Relaxed structures from a DFT study of the reaction B-O + H2O → B-OH + H-O of one molecule with one B-O bond in borophosphosilicate glass with three B and two P to 14 Si (modelled as Si28B6P4O75)

They can include metastable forms, forms that only their symmetry keeps from distorting, and reference structures, such as a clean host or a free molecule. Many lattices were held, and may come from another functional. Learned potentials proposed many of the starting structures, and made any amorphous part.

A cell of the film with the gas or its products, at a minimum along the reaction's path (6 B, 2 H, 76 O, 4 P and 28 Si atoms), relaxed in r2SCAN+rVV10:
116
Lattice="11.6022 -0.2262 0.2442 -0.2275 11.764 -0.137 0.246 -0.1383 11.7051" pbc="T T T"
Si 5.793 8.491 0.099
O 1.405 8.872 0.061
O 10.686 0.508 0.327
O 8.297 1.574 0.29
O 4.721 9.673 0.301
O 5.255 7.03 0.583
O 9.644 3.722 0.656
Si 10.175 5.223 0.83
O 8.283 10.845 0.775
O 0.167 5.481 0.859
O 7.138 8.793 0.939
O 3.238 2.689 1.012
Si 9.242 0.513 1.054
O 4.92 0.492 1.235
O 2.559 10.609 1.421
Si 4.203 10.744 1.389
P 1.864 9.193 1.511
B 7.746 9.859 1.54
O 4.737 4.638 1.674
O 2.307 4.952 1.673
B 0.928 4.81 1.771
P 3.403 3.856 1.868
O 7.113 5.68 1.877
Si 5.528 6.061 1.852
O 9.459 5.988 2.077
O 2.71 8.174 2.128
O 0.515 9.465 2.248
B 8.172 6.34 2.428
O 9.443 0.929 2.623
O 0.309 4.021 2.685
O 4.889 10.363 2.789
O 7.84 9.901 2.899
H 10.822 6.424 3.169
O 5.092 6.726 3.234
H 0.87 3.588 3.342
O 7.995 7.317 3.344
O 3.318 3.528 3.406
O -0.007 7.029 3.386
Si -0.077 8.635 3.555
Si 8.433 8.789 3.909
O 10.016 8.9 3.894
O 7.406 1.024 3.995
P 8.963 0.872 4.108
Si 4.514 10.25 4.344
O 2.933 10.493 4.495
O 5.247 2.263 4.68
O 9.392 2.265 4.712
Si 3.767 2.862 4.832
Si 4.934 7.193 4.759
O 0.754 9.07 4.833
O 9.216 11.517 4.772
O 4.922 8.799 4.899
Si 6.246 1.082 5.151
O 0.241 1.966 5.188
O 5.303 11.412 5.152
O 2.797 1.657 5.267
O 3.55 6.589 5.32
O 1.303 5.067 5.44
O 7.785 8.837 5.381
Si 1.775 10.063 5.538
O 6.219 6.683 5.633
Si 10.493 2.496 5.901
O 3.662 4.049 5.926
Si 1.43 1.275 6.047
O 10.665 4.104 5.971
B 11.606 5.076 6.037
O 1.079 11.44 6.033
Si 2.769 5.406 6.068
Si 7.407 7.567 6.308
O 11.266 6.317 6.536
O 8.77 6.639 6.506
O 6.892 1.486 6.565
O 2.454 9.201 6.718
P 10.096 7.101 7.228
O 10.328 8.535 7.254
O 10.05 1.967 7.351
O 1.343 1.95 7.512
O 2.554 5.811 7.605
O 6.93 8.057 7.753
Si 6.813 1.303 8.165
Si 3.023 9.351 8.204
O 4.454 8.642 8.363
O 3.083 10.937 8.492
O 5.668 0.246 8.577
O 8.214 0.738 8.723
O 9.982 6.433 8.651
Si 9.695 1.367 8.805
O 3.554 1.793 8.847
O 6.478 2.736 8.847
Si 5.765 7.829 8.831
Si 2.01 2.272 8.95
O 5.458 6.247 9.012
Si 2.124 5.426 9.115
Si 4.199 0.358 9.229
O 1.93 3.838 9.227
O 1.979 8.699 9.235
O 10.697 0.222 9.356
O 0.721 6.09 9.494
B 4.647 5.52 9.838
O 9.717 2.583 9.897
Si 10.91 6.577 9.988
O 1.237 1.51 10.145
O 3.34 5.902 10.062
O 6.349 8.342 10.235
O 0.617 10.717 10.323
Si 6.2 3.216 10.376
O 5.09 4.37 10.403
O 11.169 8.106 10.423
Si 0.938 9.159 10.367
Si 11.713 0.15 10.624
O 4.204 0.226 10.836
O 7.606 3.723 11.006
O 10.088 5.866 11.167
O 5.737 1.988 11.294
Si 8.93 2.847 11.297
B 4.977 0.95 11.719

A cell of the film after the reaction (6 B, 2 H, 76 O, 4 P and 28 Si atoms), relaxed in r2SCAN+rVV10:
116
Lattice="11.6022 -0.2262 0.2442 -0.2275 11.764 -0.137 0.246 -0.1383 11.7051" pbc="T T T"
Si 5.735 8.587 0.147
O 1.253 8.947 0.135
B 4.423 1.465 0.231
O 10.631 0.541 0.312
O 8.245 1.599 0.288
O 4.718 9.831 0.292
O 9.586 3.721 0.735
O 5.146 7.146 0.663
O 3.401 2.587 0.771
O 8.219 10.867 0.769
Si 10.127 5.237 0.861
Si 9.182 0.528 1.037
O 0.107 5.381 0.961
O 7.075 8.821 1.02
O 4.791 0.677 1.373
O 2.526 10.665 1.427
Si 4.173 10.898 1.387
B 0.874 4.408 1.512
O 4.686 4.634 1.534
O 2.251 4.672 1.539
P 1.802 9.285 1.545
B 7.8 9.84 1.557
P 3.459 3.726 1.733
O 7.025 5.664 1.8
Si 5.451 6.069 1.834
O 0.472 3.231 2.038
O 9.365 6.061 2.014
O 2.647 8.216 2.105
H 11.14 2.774 2.169
B 8.074 6.33 2.374
O 0.514 9.564 2.384
O 9.4 0.972 2.604
O 4.843 10.433 2.781
O 8.139 9.822 2.873
H 1.434 7.099 3.011
O 3.443 3.259 3.198
O 4.979 6.544 3.286
O 7.815 7.259 3.326
O 0.55 7.107 3.435
Si 0.035 8.621 3.675
Si 8.483 8.628 3.907
O 10.053 8.405 3.993
P 9.011 0.825 4.12
O 7.445 0.877 4.108
Si 4.461 10.249 4.325
O 2.881 10.491 4.521
O 5.291 2.193 4.694
O 9.386 2.237 4.721
Si 3.816 2.817 4.736
O 9.397 11.483 4.704
Si 4.877 7.172 4.769
O 4.895 8.776 4.785
O 0.608 9.303 4.997
Si 6.247 0.998 5.222
O 5.261 11.351 5.201
O 2.794 1.713 5.278
O 0.216 1.96 5.254
O 1.269 5.075 5.442
O 3.462 6.68 5.38
O 7.788 8.805 5.351
O 3.715 4.128 5.663
O 6.148 6.712 5.685
Si 1.764 10.173 5.653
Si 10.473 2.506 5.923
O 10.629 4.117 5.944
B 11.567 5.092 6.005
Si 2.752 5.389 6.022
Si 1.451 1.391 6.119
O 1.184 11.569 6.232
Si 7.362 7.588 6.33
O 11.199 6.353 6.445
O 8.691 6.615 6.544
O 6.822 1.391 6.664
O 2.468 9.299 6.809
P 10.038 7.077 7.226
O 10.235 8.512 7.319
O 9.98 2.021 7.372
O 1.353 2.188 7.531
O 2.61 5.594 7.603
O 6.914 8.151 7.763
Si 6.758 1.297 8.276
Si 3.019 9.399 8.31
O 4.439 8.665 8.428
O 10 6.343 8.622
O 3.083 10.951 8.709
O 5.644 0.262 8.81
O 8.186 0.776 8.806
Si 9.661 1.417 8.831
O 3.533 1.807 8.837
O 6.447 2.772 8.868
Si 5.777 7.89 8.867
Si 2.012 2.327 9.007
O 5.52 6.294 9.014
Si 2.168 5.413 9.143
O 10.674 0.26 9.329
O 1.962 8.701 9.306
Si 4.155 0.42 9.424
O 0.763 6.114 9.434
O 1.977 3.854 9.476
B 4.679 5.588 9.822
O 9.728 2.618 9.941
O 3.378 6.009 10.028
Si 10.926 6.535 9.953
O 1.21 1.503 10.141
O 6.338 8.381 10.291
O 0.515 10.711 10.303
Si 6.182 3.26 10.402
O 5.081 4.434 10.399
O 11.129 8.069 10.403
Si 0.866 9.164 10.382
Si 11.665 0.166 10.609
O 3.983 0.463 11.015
O 7.605 3.781 10.997
O 10.145 5.788 11.134
O 5.725 2.055 11.332
Si 8.897 2.877 11.318

A cell of the film with the gas or its products, at a minimum along the reaction's path (6 B, 2 H, 76 O, 4 P and 28 Si atoms), relaxed in r2SCAN+rVV10:
116
Lattice="11.586 -0.1033 0.2494 -0.1051 11.793 0.2544 0.2481 0.2535 11.7058" pbc="T T T"
O 8.351 1.228 0.435
Si 7.25 2.425 0.416
O -0.031 9.687 0.551
Si 1.805 6.989 0.743
O 2.143 8.599 0.812
O 0.227 6.762 0.94
O 5.851 1.842 1.018
O 1.903 11.06 1.036
O 9.523 8.044 1.099
Si 5.412 10.383 1.14
O 7.007 10.696 1.224
O 7.75 3.659 1.308
B 5.908 7.733 1.29
O 5.162 8.848 1.574
O 0.079 0.939 1.686
O 9.528 5.481 1.819
Si 10.341 6.845 1.824
O 2.692 6.252 1.889
Si 1.409 0.105 2.052
O 4.734 11.392 2.215
O 10.013 2.883 2.343
Si 8.927 4.08 2.33
O 6.079 6.829 2.303
Si 5.497 1.036 2.376
O 2.536 1.172 2.422
O 9.333 0.292 2.902
Si 10.492 1.437 2.869
O 6.821 0.874 3.251
O 4.535 1.901 3.351
O 10.589 7.358 3.372
B 3.187 1.752 3.45
Si 2.665 6.242 3.504
O 0.982 10.877 3.513
O 8.27 4.273 3.791
Si 8.095 0.216 3.942
Si 5.684 7.079 3.862
O 1.358 7.156 3.9
O 4.061 6.861 4.078
O 2.48 4.805 4.177
O 10.95 1.62 4.435
O 5.986 8.559 4.38
O 2.548 2.238 4.549
O 11.231 5.165 4.481
P 11.438 6.607 4.454
O 6.531 6.048 4.747
O 7.706 10.492 4.65
B 1.486 10.564 4.743
Si 7.535 4.833 5.102
O 2.764 10.922 5.065
O 8.485 1.13 5.226
Si 2.781 3.662 5.272
Si 6.499 9.709 5.384
O 0.663 9.909 5.609
Si 9.947 1.613 5.71
O 11.1 7.393 5.739
O 5.306 10.769 5.662
O 6.666 3.644 5.759
O 4.307 3.941 5.762
H 4.046 6.855 5.824
B 5.434 3.233 6.143
O 8.642 5.3 6.206
Si 3.811 10.698 6.302
Si 0.435 8.518 6.386
O 9.899 3.02 6.457
O 1.789 3.664 6.551
O 1.818 7.774 6.652
O 10.461 0.497 6.789
O 4.093 6.906 6.806
O 7.028 9.03 6.751
O 5.346 2.12 6.908
O 3.653 9.28 6.994
H 3.891 6.015 7.153
Si 9.39 4.311 7.264
B 3 8.111 7.373
O 3.601 11.9 7.351
O 0.853 1.393 7.711
Si 4.337 1.349 7.906
Si 1.679 2.785 7.912
O 11.103 8.676 7.914
O 10.723 4.965 7.967
P 10.996 0.738 8.246
Si 7.304 9.327 8.311
O 3.143 2.334 8.402
O 8.315 3.945 8.399
O 8.809 9.909 8.488
O 2.929 7.865 8.754
O 6.17 10.36 8.827
O 5.764 4.502 8.914
O 0.972 6.109 8.929
Si 10.341 9.647 8.92
O 0.848 3.674 8.981
O 3.511 5.306 8.995
O 11.131 11.077 8.995
O 10.177 1.57 9.116
O 5.185 0.873 9.187
O 7.205 7.979 9.181
P 11.512 4.848 9.329
B 4.84 5.409 9.352
Si 2.466 6.513 9.453
Si 7.282 4.31 9.557
Si 5.943 11.44 10.011
O 5.2 6.492 10.115
O 7.659 5.699 10.317
Si 6.727 7.016 10.372
O 10.432 8.942 10.368
O 1.979 10.274 10.423
O 10.696 4.884 10.529
O 7.433 11.859 10.493
O 7.184 3.123 10.619
O 2.48 6.616 11.049
O 5.17 10.846 11.316
O 6.731 7.802 11.775
P 1.718 10.115 11.84
O 9.562 10.887 11.849
Si 10.345 9.494 11.874
Si 8.225 11.763 11.903

A cell of the film with the gas or its products, at a minimum along the reaction's path (6 B, 2 H, 76 O, 4 P and 28 Si atoms), relaxed in r2SCAN+rVV10:
116
Lattice="11.586 -0.1033 0.2494 -0.1051 11.793 0.2544 0.2481 0.2535 11.7058" pbc="T T T"
O 8.333 1.219 0.423
Si 7.232 2.418 0.398
O -0.047 9.677 0.486
Si 1.78 6.972 0.735
O 2.124 8.586 0.767
O 0.198 6.773 0.934
O 5.844 1.823 1.015
O 1.878 11.053 0.988
O 9.506 8.052 1.116
Si 5.388 10.367 1.159
O 6.981 10.692 1.235
O 7.735 3.656 1.284
B 5.888 7.711 1.283
O 5.148 8.83 1.585
O 0.039 0.903 1.669
O 9.508 5.483 1.821
Si 10.323 6.846 1.836
O 2.644 6.25 1.898
Si 1.384 0.084 2.015
O 4.714 11.381 2.234
O 9.996 2.867 2.312
Si 8.914 4.07 2.307
O 6.096 6.82 2.298
Si 5.476 1.033 2.376
O 2.498 1.156 2.405
O 9.291 0.288 2.912
Si 10.463 1.423 2.851
O 6.781 0.879 3.284
O 4.496 1.91 3.32
B 3.149 1.754 3.425
O 10.59 7.342 3.392
Si 2.671 6.239 3.516
O 0.977 10.832 3.459
O 8.262 4.244 3.774
Si 5.661 7.066 3.853
Si 8.064 0.23 3.967
O 4.06 6.864 4.033
O 1.357 7.138 3.951
O 2.485 4.793 4.173
O 10.934 1.618 4.412
O 11.237 5.114 4.423
O 6.008 8.543 4.369
O 2.518 2.232 4.53
P 11.442 6.556 4.45
O 6.527 6.034 4.733
B 1.405 10.51 4.711
O 7.663 10.518 4.713
Si 7.529 4.814 5.079
O 2.667 10.844 5.113
O 8.478 1.149 5.239
Si 2.77 3.65 5.268
Si 6.452 9.695 5.389
O 0.516 9.86 5.516
Si 9.949 1.624 5.702
O 6.661 3.63 5.743
O 5.222 10.711 5.665
O 4.304 3.899 5.755
O 11.096 7.279 5.775
B 5.438 3.217 6.154
O 8.627 5.291 6.189
Si 3.743 10.728 6.327
Si 0.33 8.513 6.372
O 9.908 3.029 6.454
O 1.767 3.641 6.539
H 4.859 5.899 6.486
O 10.485 0.508 6.772
O 1.765 7.919 6.774
O 6.942 8.996 6.772
H 5.749 7.099 6.899
O 3.664 0.198 7.043
O 5.375 2.135 6.963
O 4.926 6.633 7.117
O 3.584 9.387 7.193
Si 9.366 4.308 7.261
B 2.773 8.384 7.597
O 0.849 1.387 7.756
Si 4.316 1.383 7.923
Si 1.661 2.799 7.92
O 10.968 8.687 7.871
O 10.684 4.984 7.969
P 10.983 0.74 8.245
Si 7.25 9.339 8.326
O 3.126 2.366 8.42
O 8.284 3.929 8.383
O 8.736 9.972 8.473
O 2.917 7.854 8.83
O 6.101 10.349 8.842
O 5.727 4.463 8.883
O 0.941 6.124 8.918
Si 10.259 9.667 8.909
O 0.809 3.688 8.971
O 3.456 5.249 9.008
O 11.098 11.068 8.986
O 10.139 1.561 9.101
O 5.12 0.851 9.207
B 4.804 5.417 9.239
O 7.21 7.985 9.185
P 11.479 4.864 9.326
Si 7.232 4.29 9.531
Si 2.452 6.452 9.457
O 5.167 6.496 10.024
Si 5.89 11.428 10.032
O 7.612 5.681 10.289
Si 6.679 6.997 10.341
O 10.349 8.939 10.346
O 1.976 10.262 10.375
O 10.67 4.9 10.53
O 7.386 11.842 10.5
O 7.157 3.104 10.601
O 2.443 6.566 11.055
O 5.129 10.835 11.341
O 6.667 7.775 11.75
P 1.704 10.101 11.792
O 9.531 10.881 11.847
Si 10.31 9.485 11.859
Si 8.192 11.755 11.903

A cell of the film with the gas or its products, at a minimum along the reaction's path (6 B, 2 H, 76 O, 4 P and 28 Si atoms), relaxed in r2SCAN+rVV10:
116
Lattice="11.586 -0.1033 0.2494 -0.1051 11.793 0.2544 0.2481 0.2535 11.7058" pbc="T T T"
O 8.376 1.165 0.387
Si 7.258 2.348 0.361
O -0.063 9.619 0.576
Si 1.79 6.901 0.696
O 2.125 8.515 0.744
O 0.207 6.697 0.866
O 5.871 1.735 0.955
O 9.488 7.961 1.004
O 1.878 10.974 1.048
Si 5.423 10.314 1.16
O 7.015 10.65 1.214
O 7.711 3.583 1.275
B 5.922 7.672 1.372
O 5.177 8.793 1.637
O 9.515 5.394 1.706
Si 10.311 6.763 1.723
O 11.611 0.775 1.926
O 2.648 6.172 1.866
Si 1.381 0.075 2.021
O 4.742 11.338 2.22
Si 5.494 0.997 2.345
O 2.52 1.155 2.301
O 9.951 2.827 2.347
Si 8.882 4.037 2.288
O 6.06 6.771 2.387
O 9.286 0.244 2.932
Si 10.448 1.387 2.869
O 4.502 1.9 3.249
O 6.783 0.868 3.285
B 3.153 1.754 3.333
O 10.534 7.276 3.276
Si 2.641 6.201 3.482
O 0.989 10.886 3.523
O 8.218 4.339 3.725
O 1.299 7.098 3.853
Si 5.602 7.051 3.936
Si 8.053 0.199 3.984
O 3.974 6.917 4.052
O 2.507 4.787 4.203
O 10.93 1.599 4.422
O 2.488 2.227 4.416
O 11.182 5.103 4.432
P 11.37 6.547 4.376
O 6 8.521 4.421
B 1.499 10.526 4.73
O 7.63 10.495 4.721
O 6.416 5.996 4.834
Si 7.508 4.829 5.077
O 2.775 10.867 5.074
Si 2.812 3.584 5.234
O 8.484 1.116 5.257
Si 6.489 9.628 5.471
O 10.995 7.37 5.635
O 0.687 9.811 5.558
Si 9.954 1.607 5.717
O 6.724 3.585 5.729
O 4.352 3.728 5.697
H 2.437 7.623 5.844
O 5.26 10.61 5.853
B 5.516 3.208 6.212
O 8.643 5.302 6.157
Si 0.395 8.419 6.293
Si 3.754 10.862 6.376
O 9.909 3.016 6.466
O 1.834 3.573 6.522
O 1.766 7.58 6.538
O 3.738 0.508 6.825
O 10.525 0.501 6.777
O 7.141 8.952 6.789
O 4.45 7.81 7.057
O 5.525 2.311 7.23
Si 9.415 4.344 7.222
H 4.527 6.868 7.255
O 3.281 9.788 7.476
O 0.9 1.376 7.767
B 3.528 8.499 7.826
Si 1.703 2.786 7.928
O 10.765 5.031 7.872
O 11.153 8.561 7.877
Si 4.365 1.465 7.965
P 11.054 0.674 8.245
Si 7.399 9.26 8.349
O 8.389 4.01 8.411
O 3.156 2.403 8.514
O 8.892 9.881 8.496
O 1.05 6.153 8.819
O 0.834 3.721 8.928
O 5.839 4.57 8.904
O 3.607 5.415 8.887
O 2.94 7.991 8.942
Si 10.432 9.578 8.883
O 6.202 10.234 8.854
O 11.244 10.991 8.895
O 5.059 0.682 9.178
O 10.201 1.421 9.158
P 11.549 4.929 9.239
B 4.914 5.483 9.314
O 7.364 7.939 9.273
Si 2.518 6.527 9.42
Si 7.333 4.31 9.567
Si 5.904 11.325 10.016
O 5.265 6.552 10.105
O 10.541 8.88 10.328
O 10.731 5.024 10.435
O 7.688 5.647 10.424
Si 6.804 6.995 10.449
O 1.908 10.265 10.417
O 7.373 11.826 10.482
O 7.204 3.063 10.561
O 2.48 6.484 11.023
O 5.164 10.72 11.333
Si 10.345 9.425 11.825
P 1.68 10.053 11.832
O 9.532 10.8 11.755
O 6.771 7.751 11.864
Si 8.214 11.703 11.862

A cell of the film after the reaction (6 B, 2 H, 76 O, 4 P and 28 Si atoms), relaxed in r2SCAN+rVV10:
116
Lattice="11.586 -0.1033 0.2494 -0.1051 11.793 0.2544 0.2481 0.2535 11.7058" pbc="T T T"
O 8.347 1.201 0.395
Si 7.225 2.381 0.384
O -0.069 9.648 0.533
Si 1.763 6.942 0.714
O 0.175 6.719 0.816
O 2.101 8.553 0.814
O 9.459 7.987 0.919
O 5.837 1.765 0.973
Si 5.418 10.34 1.123
O 1.865 11.009 1.066
O 7.013 10.668 1.191
O 7.682 3.601 1.316
B 5.925 7.694 1.319
O 5.172 8.813 1.577
O 0.065 0.92 1.693
O 9.474 5.428 1.683
Si 10.274 6.796 1.657
O 2.605 6.197 1.878
Si 1.397 0.09 2.067
O 4.727 11.344 2.195
O 9.964 2.877 2.336
Si 8.872 4.072 2.298
Si 5.481 0.992 2.35
O 2.535 1.16 2.381
O 6.103 6.822 2.355
O 9.321 0.285 2.888
Si 10.472 1.439 2.853
O 6.798 0.821 3.239
O 10.484 7.36 3.184
O 4.529 1.878 3.316
B 3.174 1.777 3.399
Si 2.596 6.304 3.501
O 1.002 10.885 3.563
O 8.233 4.364 3.751
O 1.247 7.225 3.776
Si 8.092 0.208 3.933
Si 5.606 7.085 3.89
O 3.989 6.955 3.994
O 2.414 4.9 4.236
P 11.323 6.679 4.31
O 10.936 1.639 4.412
O 11.136 5.238 4.428
O 5.964 8.559 4.429
O 2.511 2.317 4.454
B 1.605 10.525 4.733
O 7.75 10.477 4.666
O 6.445 6.06 4.808
O 2.877 10.937 5.013
Si 7.499 4.864 5.09
O 8.475 1.146 5.204
Si 2.787 3.705 5.24
Si 6.546 9.699 5.398
O 10.902 7.559 5.517
O 0.912 9.772 5.627
Si 9.937 1.633 5.688
O 6.691 3.628 5.735
O 4.335 3.887 5.662
O 5.383 10.774 5.734
B 5.451 3.238 6.127
O 8.619 5.322 6.195
Si 0.378 8.414 6.268
Si 3.863 10.745 6.299
O 9.904 3.04 6.435
O 1.824 3.666 6.544
O 1.59 7.365 6.485
H 5.369 7.55 6.702
O 10.462 0.508 6.75
O 7.056 8.975 6.763
O 3.717 0.178 7.049
O 5.377 2.182 6.977
O 3.578 9.358 7.036
H 1.358 6.633 7.079
Si 9.4 4.34 7.231
O 4.713 7.266 7.35
O 0.867 1.401 7.66
B 3.741 8.177 7.683
O 11.084 8.619 7.811
Si 4.345 1.382 7.919
Si 1.693 2.788 7.895
O 10.756 5.01 7.904
P 11.03 0.708 8.2
Si 7.354 9.313 8.322
O 3.136 2.335 8.435
O 8.388 3.952 8.413
O 8.847 9.934 8.442
O 1.066 6.097 8.813
O 2.95 7.878 8.759
Si 10.387 9.628 8.831
O 6.173 10.316 8.807
O 0.822 3.67 8.946
O 5.831 4.528 8.85
O 11.218 11.031 8.869
O 3.558 5.27 9.008
O 10.207 1.477 9.122
O 5.161 0.826 9.185
O 7.308 7.994 9.238
P 11.546 4.879 9.267
B 4.894 5.43 9.273
Si 2.551 6.481 9.433
Si 7.313 4.306 9.539
Si 5.931 11.399 9.995
O 5.248 6.504 10.07
O 7.694 5.678 10.33
O 10.507 8.936 10.275
Si 6.768 6.999 10.385
O 1.975 10.258 10.44
O 10.754 4.999 10.475
O 7.417 11.839 10.458
O 7.179 3.106 10.588
O 2.476 6.593 11.02
O 5.173 10.783 11.296
O 6.744 7.747 11.806
Si 10.339 9.466 11.78
O 9.552 10.857 11.756
P 1.69 10.078 11.851
Si 8.221 11.737 11.86

A cell of the film after the gas was taken out (6 B, 75 O, 4 P and 28 Si atoms), relaxed in r2SCAN+rVV10:
113
Lattice="11.586 -0.1033 0.2494 -0.1051 11.793 0.2544 0.2481 0.2535 11.7058" pbc="T T T"
O 8.372 1.157 0.442
Si 7.28 2.366 0.424
O -0.041 9.673 0.415
Si 1.841 6.998 0.731
O 2.131 8.623 0.807
O 1.861 11.103 0.842
O 0.263 6.731 0.891
O 5.884 1.758 1.017
O 9.554 7.98 1.032
Si 5.401 10.314 1.211
O 7.764 3.599 1.328
O 6.996 10.636 1.257
B 5.938 7.666 1.36
O 5.168 8.775 1.629
O 0.064 0.933 1.66
O 9.566 5.435 1.798
Si 10.379 6.798 1.78
Si 1.433 0.118 1.909
O 2.703 6.287 1.905
O 2.572 1.186 2.247
Si 8.929 4.062 2.347
O 4.747 11.33 2.292
Si 5.512 0.991 2.394
O 10.006 2.858 2.401
O 6.148 6.797 2.39
O 9.34 0.263 2.942
Si 10.503 1.408 2.889
O 6.821 0.854 3.298
B 3.163 1.768 3.318
O 4.52 1.875 3.315
O 10.642 7.337 3.322
O 1.092 10.843 3.345
Si 2.716 6.28 3.529
O 8.257 4.322 3.788
Si 5.691 7.08 3.937
Si 8.11 0.229 3.995
O 1.393 7.173 3.952
O 4.077 6.943 4.075
O 2.551 4.835 4.184
O 10.993 1.573 4.449
O 2.462 2.268 4.367
P 11.472 6.598 4.428
O 6.074 8.56 4.413
O 11.275 5.155 4.458
B 1.479 10.568 4.62
O 6.499 6.035 4.847
O 7.729 10.527 4.779
O 2.724 10.928 5.048
Si 7.532 4.83 5.127
O 8.516 1.194 5.237
Si 2.8 3.615 5.204
Si 6.505 9.71 5.442
O 0.566 9.946 5.421
Si 9.99 1.637 5.724
O 4.335 3.727 5.686
O 11.088 7.379 5.708
O 5.27 10.738 5.671
O 6.707 3.606 5.771
B 5.489 3.16 6.167
O 8.66 5.298 6.214
Si 0.262 8.647 6.31
Si 3.773 10.776 6.281
O 9.984 3.054 6.457
O 1.8 3.593 6.481
O 10.465 0.525 6.827
O 6.973 9.041 6.838
O 1.626 8.042 6.89
O 3.69 0.232 7.016
O 5.465 2.134 7.06
O 3.559 9.411 7.099
Si 9.435 4.331 7.266
B 2.746 8.44 7.57
O 10.794 8.882 7.699
O 0.866 1.39 7.766
Si 4.343 1.385 7.945
Si 1.694 2.796 7.885
O 10.754 5.036 7.954
P 10.989 0.787 8.286
O 3.152 2.379 8.409
O 8.384 3.939 8.416
Si 7.222 9.354 8.399
O 8.659 10.08 8.602
O 3.103 7.779 8.694
O 0.867 3.715 8.93
O 5.826 4.462 8.924
O 1.047 6.142 8.905
Si 10.204 9.745 8.898
O 6.02 10.302 8.918
O 3.558 5.231 9.044
O 10.179 1.649 9.134
O 11.07 11.123 9.063
O 5.056 0.813 9.264
P 11.559 4.9 9.304
B 4.891 5.363 9.347
O 7.254 7.996 9.26
Si 2.557 6.463 9.439
Si 7.338 4.282 9.57
O 5.249 6.465 10.093
Si 5.832 11.399 10.093
O 7.703 5.673 10.335
O 10.399 8.904 10.265
O 2.009 10.132 10.312
Si 6.762 6.983 10.409
O 10.763 4.948 10.517
O 7.327 11.841 10.54
O 7.239 3.088 10.628
O 2.548 6.663 11.028
O 5.096 10.799 11.412
P 1.715 10.083 11.734
O 6.739 7.724 11.835
Si 10.328 9.431 11.787
O 9.499 10.799 11.78
Si 8.185 11.703 11.909

A cell of the film with the gas or its products, at a minimum along the reaction's path (6 B, 2 H, 76 O, 4 P and 28 Si atoms), relaxed in r2SCAN+rVV10:
116
Lattice="11.6022 -0.2262 0.2442 -0.2275 11.764 -0.137 0.246 -0.1383 11.7051" pbc="T T T"
Si 5.92 8.505 0.135
O 1.542 8.864 0.052
O 8.3 1.585 0.314
O 4.923 9.767 0.294
O 9.928 3.589 0.443
O 10.652 0.438 0.451
O 5.265 7.109 0.648
O 2.593 3.325 0.873
O 8.159 10.917 0.942
Si 10.277 5.065 0.958
O 7.265 8.732 1.004
Si 9.201 0.54 1.146
O 0.216 5.311 1.215
O 4.947 0.586 1.276
O 2.706 10.616 1.411
Si 4.357 10.792 1.398
P 2.018 9.21 1.486
B 7.921 9.759 1.617
O 4.491 4.778 1.707
O 6.984 5.523 1.873
Si 5.449 6.084 1.887
P 3.104 4.109 1.983
O 2.863 8.175 2.081
O 9.341 5.48 2.211
B 0.996 5.856 2.188
O 0.672 9.433 2.275
O 2.229 5.337 2.481
B 8.104 6.036 2.453
O 9.435 1.091 2.671
O 5.054 10.392 2.792
O 8.355 9.637 2.894
O 0.474 6.868 2.964
O 3.293 3.287 3.298
O 5.135 6.76 3.293
O 8.028 7.062 3.331
Si 0.228 8.389 3.481
H 10.737 5.687 3.943
Si 8.672 8.431 3.914
O 7.422 1.228 4.045
O 10.268 8.279 4.003
P 8.97 0.997 4.159
Si 4.645 10.26 4.348
H 9.948 4.343 4.393
O 3.045 10.422 4.435
O 10.433 5.133 4.692
O 5.208 2.329 4.787
O 9.498 2.351 4.822
Si 3.676 2.827 4.814
Si 4.934 7.197 4.82
O 1.031 8.762 4.807
O 9.391 -0.177 4.906
O 5.036 8.814 4.934
O 5.382 11.464 5.143
Si 6.255 1.178 5.2
O 0.245 1.749 5.206
O 2.821 1.55 5.306
O 1.145 5.217 5.286
O 3.508 6.631 5.32
O 7.971 8.626 5.346
Si 1.927 9.91 5.488
O 6.189 6.654 5.716
O 3.452 4.073 5.814
O 1.1 11.229 5.903
Si 1.454 1.072 6.029
B 11.396 4.977 5.992
Si 2.589 5.458 5.968
Si 10.58 2.281 6.1
Si 7.395 7.524 6.383
O 6.941 1.561 6.606
O 10.902 3.778 6.558
O 2.669 9.226 6.742
O 11.124 6.159 6.768
O 8.639 6.519 6.798
O 10.015 1.474 7.358
P 10.014 6.991 7.438
O 10.246 8.429 7.402
O 1.333 1.626 7.538
O 2.394 5.834 7.525
O 6.825 8.233 7.705
Si 6.767 1.283 8.185
Si 3.03 9.473 8.282
O 5.494 0.323 8.396
O 2.924 11.061 8.581
O 4.493 8.938 8.651
O 8.07 0.552 8.794
Si 9.603 1.069 8.849
Si 1.85 2.226 8.943
O 5.275 6.42 8.894
O 9.906 6.414 8.914
Si 5.758 7.962 8.873
O 3.44 1.901 9.023
O 6.494 2.678 8.961
O 1.618 3.799 8.986
Si 2.009 5.357 9.016
Si 4.13 0.457 9.239
O 1.923 8.747 9.195
O 10.553 -0.048 9.531
O 0.738 6.13 9.619
B 4.64 5.55 9.74
O 9.677 2.393 9.8
O 3.292 5.629 9.956
O 1.045 1.528 10.156
Si 10.927 6.596 10.166
O 6.493 8.267 10.274
Si 6.283 3.303 10.445
O 5.349 4.586 10.376
Si 0.97 9.176 10.41
O 11.187 8.145 10.55
O 0.687 10.737 10.488
Si 11.644 0.086 10.731
O 4.411 0.267 10.816
O 7.743 3.726 11.018
Si 9.03 2.78 11.23
O 5.657 2.214 11.46
O 10.232 5.949 11.46
B 5.076 1.028 11.742
